Relaxed structures from a DFT study of these cases:
- an O vacancy with added N near the interface of amorphous Al2O3 on amorphous InGaZnO4
- an O vacancy near the interface of amorphous Al2O3 on amorphous InGaZnO4

They can include metastable forms and reference structures, such as a clean host or a free molecule. Learned potentials proposed many of the starting structures, and made any amorphous part.

A periodic cell (Al52Ga20In20NO157Zn20, charge +3), relaxed in HSE06:
270
Lattice="11 0 0 0 11 0 0 0 25.6374" pbc="T T T"
O 0.29 9.952 0.189
O 7.596 9.54 0.264
Ga 8.305 3.907 0.404
In 2.615 4.034 0.536
Zn 6.935 0.307 0.648
Zn 3.582 0.619 0.609
O 5.711 7.283 0.572
In 3.635 7.629 0.946
O 1.498 7.771 1.038
Ga 5.7 5.415 1.098
In 9.431 9.136 1.071
O 5.87 3.29 1.19
O 8.993 5.44 1.179
In 0.006 6.211 1.219
O 3.859 5.506 1.272
O 3.377 9.878 1.511
O 3.116 2.256 1.624
O 9.105 2.752 1.613
Zn 0.014 2.949 1.631
O 0.431 1.014 1.73
Zn 1.501 9.685 1.793
O 0.968 4.526 2.188
O 5.831 0.351 2.308
O 8.845 10.635 2.494
Ga 5.819 2.166 2.575
O 9.721 7.626 2.552
O 6.388 5.649 2.868
Zn 8.479 5.915 3.028
O 4.325 7.788 3.017
Ga 10.417 0.339 3.092
Ga 2.889 2.069 3.422
In 4.311 9.942 3.404
Zn 8.865 2.914 3.522
O 0.475 9.782 3.481
O 1.086 6.763 3.679
O 7.174 2.108 3.829
O 4.631 2.732 3.899
Zn 5.025 4.739 3.995
Ga 1.4 4.925 3.982
Ga 10.801 8.056 3.984
O 2.965 0.4 4.123
In 7.408 10.959 4.126
Zn 2.914 7.187 4.189
O 1.686 3.06 4.338
O 9.349 4.578 4.3
In 6.022 7.404 4.275
O 6.039 9.46 4.415
O 10.138 1.501 4.488
O 3.247 5.255 4.593
O 7.919 6.938 4.969
Zn 1.666 10.257 5.034
O 2.995 8.874 5.117
Ga 5.777 2.462 5.494
O 6.205 4.277 5.543
O 8.759 10.092 5.491
Zn 0.162 2.976 5.612
O 10.655 8.164 5.78
O 0.895 4.937 5.906
O 6.663 0.954 5.977
In 8.261 5.045 5.964
O 5.122 6.913 6.14
In 2.836 4.093 6.392
In 9.772 0.561 6.471
In 8.647 8.262 6.544
O 4.224 2.403 6.615
Zn 0.296 6.566 6.719
O 0.805 10.768 6.71
In 3.887 8.355 6.908
O 9.785 2.623 7.043
Zn 2.836 0.99 7.09
O 1.561 2.523 7.114
O 4.2 10.468 7.32
Zn 5.666 5.447 7.368
O 9.389 6.361 7.367
O 1.75 7.725 7.609
In 6.41 10.877 7.689
O 7.456 4.449 7.806
O 7.096 8.881 7.838
Ga 0.807 9.321 7.865
O 4.029 4.559 8.067
O 8.485 0.46 8.178
In 8.119 2.579 8.52
Ga 4.485 2.756 8.555
O 6.127 1.895 8.715
In 0.253 2.986 8.678
O 10.159 9.126 8.715
Zn 8.567 5.559 9.002
O 4.219 8.372 9.007
O 3.361 1.245 9.171
Ga 3.908 10.277 9.202
O 5.958 6.161 9.302
O 1.993 9.828 9.284
O 9.508 3.84 9.617
Zn 2.313 7.723 9.565
In 6.3 8.191 9.637
O 10.943 1.196 9.69
O 1.678 3.795 9.928
O 5.696 10.412 9.881
In 9.389 10.928 10.022
Zn 1.65 0.528 10.102
Ga 10 7.939 10.168
Ga 4.689 5.317 10.291
O 8.357 7.062 10.266
O 4.566 3.456 10.391
O 0.548 7.017 10.39
Zn 6.195 1.298 10.636
O 8.146 1.54 10.642
O 3.206 6.448 10.772
Ga 2.904 2.915 11.079
In 1.304 5.328 11.33
O 9.781 9.361 11.4
In 9.348 2.959 11.612
O 2.216 1.346 11.737
O 3.317 9.315 11.716
O 5.376 5.925 12.045
Zn 7.526 6.204 11.952
Ga 4.225 7.513 12.032
O 5.85 8.504 12.017
O 5.276 1.224 12.33
O 10.871 4.192 12.305
Zn 4.982 10.327 12.336
O 2.737 4.177 12.398
O 8.034 4.417 12.39
O 10.218 1.234 12.772
Ga 1.04 1.198 13.11
Ga 2.096 9.009 13.058
O 8.232 7.64 13.242
Ga 9.741 8.756 13.163
Zn 4.251 4.782 13.265
O 0.51 8.021 13.44
O 3.24 7.622 13.627
Ga 5.918 1.986 13.843
Ga 6.668 8.432 13.805
O 1.64 10.586 13.912
O 7.753 2.176 13.967
Al 0.169 4 14.013
O 5.758 3.831 14.121
Al 7.909 3.985 14.083
O 6.222 10.175 14.145
O 1.035 2.506 14.361
O 1.214 5.335 14.418
O 9.538 9.823 14.619
In 9.306 0.938 14.708
O 9.584 3.944 14.816
Al 0.75 6.945 14.898
O 7.421 5.406 15.116
O 4.036 5.625 15.167
O 5.672 7.628 15.195
Al 3.767 7.486 15.382
O 5.285 1.37 15.528
Al 5.685 5.095 15.48
O 10.199 7.164 15.679
O 3.385 9.306 15.7
Al 1.971 10.363 15.666
Al 6.219 10.865 15.751
O 2.993 3.285 15.893
Al 2.355 4.968 15.934
Al 8.6 6.408 16.075
O 2.082 6.939 16.061
O 7.879 0.212 16.21
Al 1.303 2.362 16.162
O 8.071 8.144 16.239
Al 9.773 8.896 16.195
O 10.418 1.763 16.317
O 0.504 9.6 16.344
O 2.286 0.905 16.367
Al 4.453 2.623 16.557
O 0.625 4.041 16.569
Al 9.812 3.513 16.663
O 5.627 3.959 16.857
Al 6.4 7.969 16.876
O 8.047 2.896 17.009
O 5.674 9.775 17.109
O 8.972 5.109 17.233
O 4.175 7.513 17.305
O 6.706 6.268 17.44
Al 3.936 9.252 17.459
Al 7.999 1.278 17.588
Al 7.239 4.393 17.554
O 2.564 5.065 17.758
O 2.555 10.169 18
Al 2.665 6.769 18.073
Al 0.884 9.46 18.083
O 4.132 1.942 18.186
O 1.334 2.242 18.212
O 10.023 8.88 18.234
Al 2.607 0.982 18.291
O 6.492 0.937 18.406
Al 1.133 4.168 18.439
O 1.306 7.832 18.526
O 10.136 3.328 18.573
O 7.096 8.313 18.709
O 9.149 0.781 18.794
O 0.139 5.574 18.913
Al 10.714 1.704 18.963
Al 5.988 10.296 19.009
Al 10.656 7.257 19.144
Al 9.464 4.887 19.225
Al 7.287 6.561 19.173
O 0.301 10.756 19.203
O 7.392 4.65 19.339
O 8.983 6.648 19.345
O 4.565 9.164 19.297
Al 5.31 1.717 19.48
N 7.545 9.396 19.533
Al 9.482 10.162 19.458
O 3.379 6.63 19.768
O 2.78 0.672 20.11
O 1.854 4.113 20.25
O 5.956 6.426 20.343
Al 4.7 7.661 20.302
O 5.275 0.214 20.398
O 0.324 1.789 20.639
O 6.088 2.809 20.61
Al 1.192 0.137 20.722
O 7.186 8.984 20.847
Al 6.114 4.679 20.861
Al 2.872 5.404 20.902
O 10.866 7.467 20.909
O 2.008 9.475 20.944
Al 3.747 10.233 20.926
O 9.734 4.643 20.976
O 9.542 10.406 21.277
Al 1.246 2.998 21.469
O 4.311 4.549 21.583
Al 10.981 5.757 21.73
Al 1.29 8.099 21.739
O 4.254 8.545 21.746
Al 6.783 1.948 22.032
O 1.777 6.354 21.957
Al 8.014 9.918 22.082
O 7.158 4.912 22.341
O 8.401 2.505 22.416
O 0.956 0.225 22.495
O 2.616 2.437 22.523
Al 8.877 4.355 22.495
O 0.488 4.071 22.641
O 6.907 0.227 22.66
O 3.886 10.98 22.683
Al 4.064 3.393 22.942
O 9.767 6.01 23.049
Al 10.495 10.277 23.004
Al 2.432 0.796 23.24
O 5.607 2.529 23.173
O 0.534 8.742 23.254
O 8.99 9.195 23.344
Al 4.255 8.049 23.449
O 4.997 6.506 23.525
Al 5.371 10.919 23.639
Al 6.534 5.829 23.748
Al 9.303 7.495 23.852
Al 8.889 1.968 24.047
O 5.503 9.215 24.111
O 10.056 0.662 24.233
O 7.599 7.17 24.218
O 9.388 3.73 24.326
Al 0.195 4.034 24.357
O 2.862 8.2 24.536
O 4.043 3.537 24.697
O 2.152 0.568 24.912
Al 1.067 8.416 24.977
Al 5.728 2.744 25.052
O 6.691 4.683 25.133
O 5.242 0.866 25.151
O 7.53 2.03 25.171
O 1.062 5.24 25.241
Al 6.62 8.315 25.157
O 0.625 2.643 25.343
O 10.291 7.658 25.311
Al 0.492 0.806 25.529

A periodic cell (Al52Ga20In20NO157Zn20, charge +3, net moment 2 μB), relaxed in HSE06:
270
Lattice="11 0 0 0 11 0 0 0 25.6374" pbc="T T T"
O 0.368 9.97 0.153
O 7.63 9.541 0.26
Ga 8.357 3.947 0.419
In 2.66 4.04 0.53
Zn 3.666 0.634 0.641
O 5.782 7.277 0.567
Zn 6.997 0.32 0.654
In 3.714 7.639 0.914
O 1.586 7.789 1.035
In 9.485 9.159 1.046
Ga 5.747 5.411 1.1
O 5.919 3.301 1.188
O 9.054 5.466 1.202
O 3.907 5.515 1.263
In 0.076 6.238 1.26
O 3.436 9.883 1.502
O 3.175 2.274 1.633
O 9.148 2.77 1.609
Zn 0.051 2.971 1.64
O 0.487 1.036 1.737
Zn 1.559 9.696 1.784
O 1.022 4.529 2.19
O 5.86 0.366 2.292
O 9.753 7.662 2.548
O 8.884 10.662 2.463
Ga 5.853 2.179 2.576
O 6.426 5.647 2.873
Zn 8.518 5.942 3.04
O 4.373 7.79 3.002
Ga 10.453 0.354 3.083
Ga 2.923 2.08 3.424
In 4.35 9.943 3.401
Zn 8.892 2.928 3.518
O 0.512 9.797 3.462
O 1.098 6.77 3.644
O 7.213 2.108 3.821
O 4.665 2.741 3.901
Zn 5.052 4.75 3.996
Ga 1.433 4.932 3.982
Ga 10.829 8.08 3.982
O 3.002 0.405 4.106
Zn 2.937 7.193 4.14
In 7.441 10.97 4.114
O 1.721 3.065 4.349
O 9.379 4.585 4.307
In 6.054 7.409 4.277
O 6.08 9.466 4.404
O 10.168 1.513 4.478
O 3.271 5.269 4.585
O 7.952 6.945 4.967
Zn 1.705 10.269 5.016
O 3.016 8.869 5.087
Ga 5.777 2.465 5.506
O 6.22 4.275 5.545
O 8.794 10.1 5.472
Zn 0.167 2.999 5.605
O 10.683 8.175 5.776
O 0.913 4.949 5.888
O 6.665 0.954 5.965
In 8.275 5.049 5.964
O 5.144 6.914 6.136
In 2.845 4.093 6.384
In 9.792 0.575 6.459
O 4.218 2.401 6.614
In 8.676 8.277 6.554
Zn 0.307 6.566 6.713
O 0.835 10.783 6.687
In 3.887 8.343 6.891
O 9.782 2.633 7.031
Zn 2.815 0.991 7.085
O 1.555 2.54 7.111
O 4.19 10.46 7.287
Zn 5.67 5.447 7.372
O 9.409 6.361 7.367
O 1.764 7.725 7.581
In 6.404 10.871 7.672
O 7.459 4.458 7.803
O 7.099 8.876 7.822
Ga 0.814 9.321 7.826
O 4.026 4.559 8.064
O 8.482 0.465 8.15
In 8.105 2.578 8.504
Ga 4.468 2.751 8.562
O 10.146 9.11 8.638
O 6.115 1.901 8.708
In 0.248 2.975 8.679
Zn 8.573 5.549 8.998
O 4.206 8.375 8.998
O 3.347 1.228 9.156
Ga 3.902 10.28 9.165
O 5.934 6.159 9.302
O 1.982 9.817 9.268
Zn 2.288 7.726 9.544
O 9.499 3.826 9.607
In 6.284 8.191 9.624
O 10.952 1.164 9.653
O 5.698 10.411 9.828
O 1.655 3.789 9.941
In 9.375 10.93 9.989
Zn 1.651 0.502 10.123
Ga 9.977 7.926 10.093
O 8.335 7.058 10.239
Ga 4.655 5.319 10.281
O 0.518 7.005 10.345
O 4.527 3.457 10.393
Zn 6.184 1.266 10.626
O 8.132 1.53 10.621
O 3.168 6.452 10.748
Ga 2.875 2.922 11.104
In 1.27 5.337 11.327
O 9.763 9.346 11.326
In 9.317 2.961 11.599
O 2.196 1.342 11.753
O 3.242 9.341 11.779
Zn 7.466 6.188 11.929
O 5.332 5.937 12.033
Ga 4.16 7.526 12.01
O 5.776 8.521 11.988
O 5.241 1.224 12.309
O 10.825 4.212 12.296
O 2.7 4.195 12.408
O 7.989 4.403 12.361
Zn 4.9 10.339 12.387
O 10.191 1.26 12.752
Ga 1.01 1.193 13.122
Ga 9.678 8.724 13.069
Ga 2.034 9.003 13.132
O 8.157 7.636 13.192
Zn 4.218 4.806 13.271
O 0.426 8.004 13.46
O 3.157 7.557 13.593
Ga 5.875 1.99 13.825
Ga 6.593 8.419 13.768
O 7.706 2.173 13.953
Al 0.114 3.99 14.001
O 1.485 10.57 13.96
O 5.714 3.833 14.111
Al 7.867 3.989 14.059
O 6.178 10.165 14.13
O 1.009 2.519 14.353
O 1.131 5.333 14.427
O 9.398 9.831 14.476
In 9.276 0.966 14.676
O 9.533 3.883 14.806
Al 0.614 6.922 14.926
O 7.387 5.411 15.071
O 5.589 7.603 15.144
O 3.983 5.606 15.188
Al 3.67 7.457 15.338
O 5.288 1.353 15.508
Al 5.656 5.088 15.495
O 3.196 9.262 15.635
O 10.038 7.19 15.67
Al 1.802 10.362 15.743
Al 6.217 10.846 15.743
O 2.97 3.285 15.921
Al 2.299 4.957 15.933
Al 9.568 8.945 16.024
O 1.98 6.929 16.06
O 7.914 0.133 16.206
Al 1.286 2.374 16.154
Al 8.444 6.415 16.171
O 2.271 0.93 16.31
O 10.396 1.741 16.313
O 7.937 8.179 16.375
O 0.241 9.65 16.403
Al 4.432 2.574 16.546
O 0.578 4.035 16.563
Al 9.781 3.48 16.662
O 5.61 3.899 16.837
Al 6.164 7.906 16.893
O 5.524 9.762 17.008
O 8.036 2.799 17.072
O 8.917 5.049 17.228
O 4.108 7.523 17.235
O 6.681 6.174 17.331
Al 3.785 9.277 17.383
Al 8.05 1.167 17.62
Al 7.208 4.292 17.561
O 2.487 5.081 17.751
O 2.364 10.191 17.855
Al 2.569 6.789 18.036
Al 0.726 9.476 18.131
O 4.213 1.807 18.158
O 1.355 2.259 18.218
Al 2.605 0.977 18.266
O 6.572 0.666 18.414
Al 1.056 4.209 18.442
O 1.23 7.856 18.524
O 10.169 3.361 18.598
O 9.982 8.963 18.597
O 6.393 8.206 18.749
O 9.186 0.847 18.907
O 0.056 5.633 18.909
Al 5.956 10.002 18.919
Al 10.769 1.76 19.027
Al 7.148 6.575 19.102
Al 9.398 4.921 19.211
Al 10.56 7.309 19.213
O 4.256 9.238 19.209
O 7.36 4.615 19.324
O 8.851 6.697 19.276
O 0.359 10.856 19.277
Al 5.389 1.498 19.474
O 3.377 6.629 19.68
Al 9.633 10.329 19.688
O 2.86 0.651 20.08
Al 4.744 7.666 20.078
N 7.737 9.616 20.096
O 1.829 4.169 20.252
O 5.917 6.345 20.356
O 5.378 10.989 20.39
O 6.12 2.685 20.58
O 0.399 1.825 20.698
Al 1.289 0.181 20.778
Al 6.126 4.621 20.838
Al 2.919 5.428 20.856
Al 3.777 10.159 20.869
O 9.725 4.687 20.967
O 10.835 7.451 20.973
O 2.014 9.48 20.974
O 7.497 8.893 21.092
Al 1.315 3.041 21.498
O 4.333 4.52 21.543
O 9.678 10.519 21.493
O 4.376 8.501 21.627
Al 0.018 5.744 21.729
Al 1.3 8.091 21.736
O 1.824 6.367 21.927
Al 6.848 1.972 22.05
O 7.187 4.873 22.328
Al 8.178 10.046 22.341
O 8.473 2.506 22.439
O 2.683 2.462 22.531
Al 8.916 4.36 22.498
O 1.07 0.254 22.554
O 6.959 0.258 22.708
O 0.513 4.091 22.651
O 3.944 10.962 22.664
Al 4.123 3.425 22.945
O 9.823 5.993 23.083
Al 10.656 10.307 23.134
O 5.67 2.57 23.173
Al 2.543 0.827 23.271
O 0.619 8.732 23.276
Al 4.329 8.028 23.357
O 5.046 6.48 23.517
O 9.126 9.226 23.515
Al 5.404 10.901 23.641
Al 6.589 5.819 23.729
Al 9.381 7.476 23.898
Al 8.957 2.001 24.085
O 5.577 9.191 24.057
O 7.656 7.173 24.188
O 10.14 0.715 24.285
O 9.437 3.75 24.357
Al 0.238 4.084 24.375
O 2.956 8.196 24.497
O 4.099 3.548 24.701
O 2.243 0.617 24.941
Al 5.784 2.748 25.05
Al 1.165 8.4 24.978
O 5.29 0.866 25.135
O 6.757 4.693 25.133
Al 6.672 8.306 25.142
O 7.576 2.023 25.175
O 1.117 5.287 25.25
O 10.372 7.649 25.345
O 0.708 2.696 25.359
Al 0.583 0.852 25.55

A periodic cell (Al52Ga20In20NO157Zn20, charge +2, net moment 1 μB), relaxed in HSE06:
270
Lattice="11 0 0 0 11 0 0 0 25.6374" pbc="T T T"
O 0.354 9.953 0.163
O 7.62 9.521 0.271
Ga 8.344 3.903 0.397
In 2.651 4.019 0.513
Zn 6.966 0.295 0.627
Zn 3.65 0.616 0.614
O 5.777 7.271 0.576
In 3.703 7.623 0.888
O 1.57 7.766 1.017
In 9.477 9.14 1.037
Ga 5.739 5.4 1.086
O 5.907 3.274 1.181
O 9.047 5.425 1.186
O 3.898 5.498 1.246
In 0.058 6.215 1.219
O 3.428 9.868 1.494
O 3.164 2.253 1.626
O 9.136 2.744 1.613
Zn 0.038 2.957 1.621
O 0.474 1.023 1.729
Zn 1.551 9.671 1.773
O 1.01 4.517 2.182
O 5.862 0.34 2.295
O 9.752 7.63 2.536
O 8.892 10.624 2.486
Ga 5.854 2.154 2.568
O 6.423 5.629 2.865
Zn 8.515 5.91 3.022
O 4.368 7.778 2.993
Ga 10.459 0.336 3.084
Ga 2.92 2.058 3.417
In 4.351 9.929 3.387
Zn 8.892 2.905 3.519
O 0.518 9.776 3.463
O 1.108 6.758 3.648
O 7.21 2.086 3.822
O 4.665 2.716 3.896
Zn 5.06 4.723 3.989
Ga 1.435 4.919 3.969
Ga 10.828 8.056 3.967
O 2.997 0.384 4.104
Zn 2.943 7.18 4.14
In 7.445 10.946 4.116
O 9.371 4.566 4.307
In 6.046 7.39 4.269
O 1.728 3.053 4.351
O 6.075 9.447 4.405
O 10.175 1.494 4.485
O 3.279 5.252 4.57
O 7.943 6.928 4.966
Zn 1.703 10.242 5.025
O 3.022 8.85 5.096
Ga 5.783 2.442 5.501
O 6.228 4.253 5.543
O 8.788 10.092 5.495
Zn 0.17 2.991 5.611
O 10.673 8.154 5.761
O 0.919 4.942 5.882
O 6.676 0.936 5.971
In 8.273 5.035 5.966
O 5.149 6.902 6.141
In 2.852 4.072 6.365
In 9.797 0.567 6.474
In 8.67 8.256 6.545
O 4.225 2.377 6.607
Zn 0.316 6.564 6.709
O 0.838 10.764 6.7
In 3.899 8.339 6.899
O 9.789 2.629 7.041
Zn 2.824 0.981 7.094
O 1.559 2.531 7.12
O 4.2 10.451 7.294
Zn 5.672 5.444 7.392
O 9.415 6.351 7.365
O 1.761 7.728 7.601
In 6.426 10.863 7.685
O 7.465 4.461 7.815
O 7.111 8.861 7.833
Ga 0.824 9.328 7.873
O 4.028 4.542 8.034
O 8.497 0.461 8.173
In 8.118 2.579 8.522
Ga 4.48 2.755 8.559
O 6.127 1.904 8.717
In 0.264 2.983 8.697
O 10.168 9.12 8.701
Zn 8.59 5.555 9.009
O 4.222 8.371 9.004
O 3.366 1.228 9.156
Ga 3.922 10.277 9.175
O 5.94 6.156 9.322
O 2.006 9.821 9.293
O 9.511 3.827 9.621
Zn 2.311 7.72 9.56
In 6.3 8.189 9.645
O 10.974 1.159 9.65
O 5.722 10.411 9.824
O 1.667 3.806 9.962
In 9.397 10.934 10.024
Zn 1.677 0.518 10.134
Ga 9.995 7.942 10.164
O 8.355 7.06 10.261
O 4.543 3.467 10.39
Ga 4.693 5.325 10.351
O 0.542 7.021 10.389
Zn 6.194 1.266 10.639
O 8.144 1.535 10.633
O 3.197 6.465 10.775
Ga 2.896 2.944 11.12
In 1.295 5.351 11.369
O 9.763 9.363 11.392
In 9.321 2.962 11.632
O 2.208 1.368 11.758
O 3.272 9.355 11.791
Zn 7.502 6.208 11.971
Ga 4.185 7.541 12.04
O 5.804 8.529 12.006
O 5.357 5.947 12.075
O 5.256 1.235 12.325
O 10.841 4.214 12.305
O 2.75 4.221 12.421
O 7.992 4.408 12.364
Zn 4.919 10.347 12.443
O 10.199 1.244 12.761
Ga 1.018 1.212 13.129
Ga 2.049 9.018 13.136
O 8.178 7.655 13.223
Ga 9.69 8.762 13.162
Zn 4.247 4.817 13.342
O 0.441 8.032 13.479
O 3.172 7.578 13.612
Ga 5.888 2.005 13.848
Ga 6.614 8.423 13.81
O 7.725 2.172 13.94
O 1.535 10.598 13.949
Al 0.116 4.018 14.02
O 5.76 3.852 14.149
Al 7.844 3.999 14.069
O 6.182 10.169 14.15
O 1.028 2.55 14.341
O 1.133 5.373 14.42
O 9.404 9.818 14.601
In 9.277 0.951 14.704
O 9.529 3.903 14.8
Al 0.62 6.96 14.949
O 7.409 5.453 15.044
O 4.001 5.63 15.222
O 5.597 7.6 15.164
Al 3.679 7.492 15.365
O 5.272 1.354 15.51
Al 5.692 5.171 15.582
O 3.267 9.307 15.644
O 10.062 7.208 15.725
Al 1.867 10.39 15.732
Al 6.211 10.853 15.771
O 2.969 3.319 15.913
Al 2.304 4.99 15.943
Al 1.293 2.393 16.148
O 1.991 6.959 16.064
O 7.897 0.166 16.221
Al 8.461 6.428 16.161
Al 9.604 8.95 16.219
O 2.301 0.962 16.305
O 10.425 1.765 16.288
O 7.927 8.157 16.417
O 0.34 9.658 16.362
Al 4.417 2.586 16.546
O 0.582 4.061 16.548
Al 9.785 3.493 16.65
O 5.616 3.881 16.841
Al 6.162 7.902 16.929
O 8.051 2.818 17.035
O 5.581 9.754 17.038
O 8.913 5.06 17.218
O 4.091 7.555 17.247
O 6.621 6.123 17.291
Al 3.841 9.319 17.423
Al 8.001 1.204 17.627
Al 7.209 4.284 17.561
O 2.478 5.111 17.759
O 2.4 10.219 17.864
Al 2.581 6.819 18.059
Al 0.761 9.5 18.094
O 4.163 1.873 18.174
O 1.335 2.266 18.203
Al 2.596 1 18.282
O 6.501 0.761 18.381
Al 1.048 4.223 18.438
O 9.947 8.972 18.353
O 1.225 7.88 18.534
O 10.172 3.38 18.581
O 6.276 8.093 18.764
O 9.184 0.876 18.854
O 0.047 5.649 18.9
Al 10.747 1.762 19.005
Al 6.057 10.026 19.011
Al 7.123 6.549 19.121
Al 10.538 7.327 19.149
Al 9.385 4.935 19.186
O 8.833 6.717 19.224
O 4.298 9.307 19.24
O 7.376 4.616 19.315
O 0.311 10.81 19.261
Al 5.348 1.547 19.468
Al 9.531 10.303 19.618
O 3.405 6.657 19.688
N 7.716 9.776 19.894
O 2.811 0.667 20.09
Al 4.811 7.689 20.068
O 1.829 4.173 20.238
O 5.358 0.087 20.437
O 5.919 6.305 20.404
O 6.104 2.723 20.576
O 0.374 1.822 20.673
Al 1.233 0.159 20.765
Al 2.918 5.445 20.847
Al 6.115 4.603 20.863
O 9.698 4.699 20.942
O 10.801 7.483 20.918
O 7.404 8.975 20.95
Al 3.774 10.182 20.866
O 2.008 9.485 20.968
O 9.712 10.487 21.447
Al 1.306 3.031 21.472
O 4.306 4.516 21.563
O 4.368 8.505 21.625
Al 10.988 5.76 21.686
Al 1.268 8.102 21.702
O 1.781 6.374 21.89
Al 6.824 1.918 22.011
Al 8.158 9.968 22.186
O 7.178 4.855 22.347
O 8.446 2.492 22.405
O 1.039 0.248 22.547
O 2.657 2.448 22.528
Al 8.907 4.344 22.48
O 0.486 4.078 22.62
O 6.987 0.23 22.707
O 3.93 10.951 22.678
Al 4.107 3.391 22.933
O 9.813 5.994 23.058
Al 10.603 10.295 23.084
O 5.653 2.524 23.156
Al 2.517 0.805 23.256
Al 4.318 8.034 23.343
O 0.588 8.723 23.257
O 5.036 6.486 23.542
O 9.08 9.213 23.456
Al 5.418 10.891 23.614
Al 6.577 5.812 23.729
Al 9.363 7.484 23.86
Al 8.927 1.966 24.041
O 5.556 9.187 24.072
O 7.65 7.154 24.197
O 10.119 0.694 24.278
O 9.425 3.722 24.332
Al 0.225 4.058 24.344
O 2.936 8.189 24.488
O 4.091 3.521 24.691
O 2.221 0.599 24.931
Al 5.774 2.727 25.035
Al 1.144 8.395 24.956
O 5.292 0.846 25.131
O 6.737 4.679 25.133
Al 6.662 8.294 25.131
O 7.57 2.025 25.168
O 1.106 5.258 25.228
O 0.696 2.679 25.347
O 10.351 7.641 25.322
Al 0.558 0.831 25.533
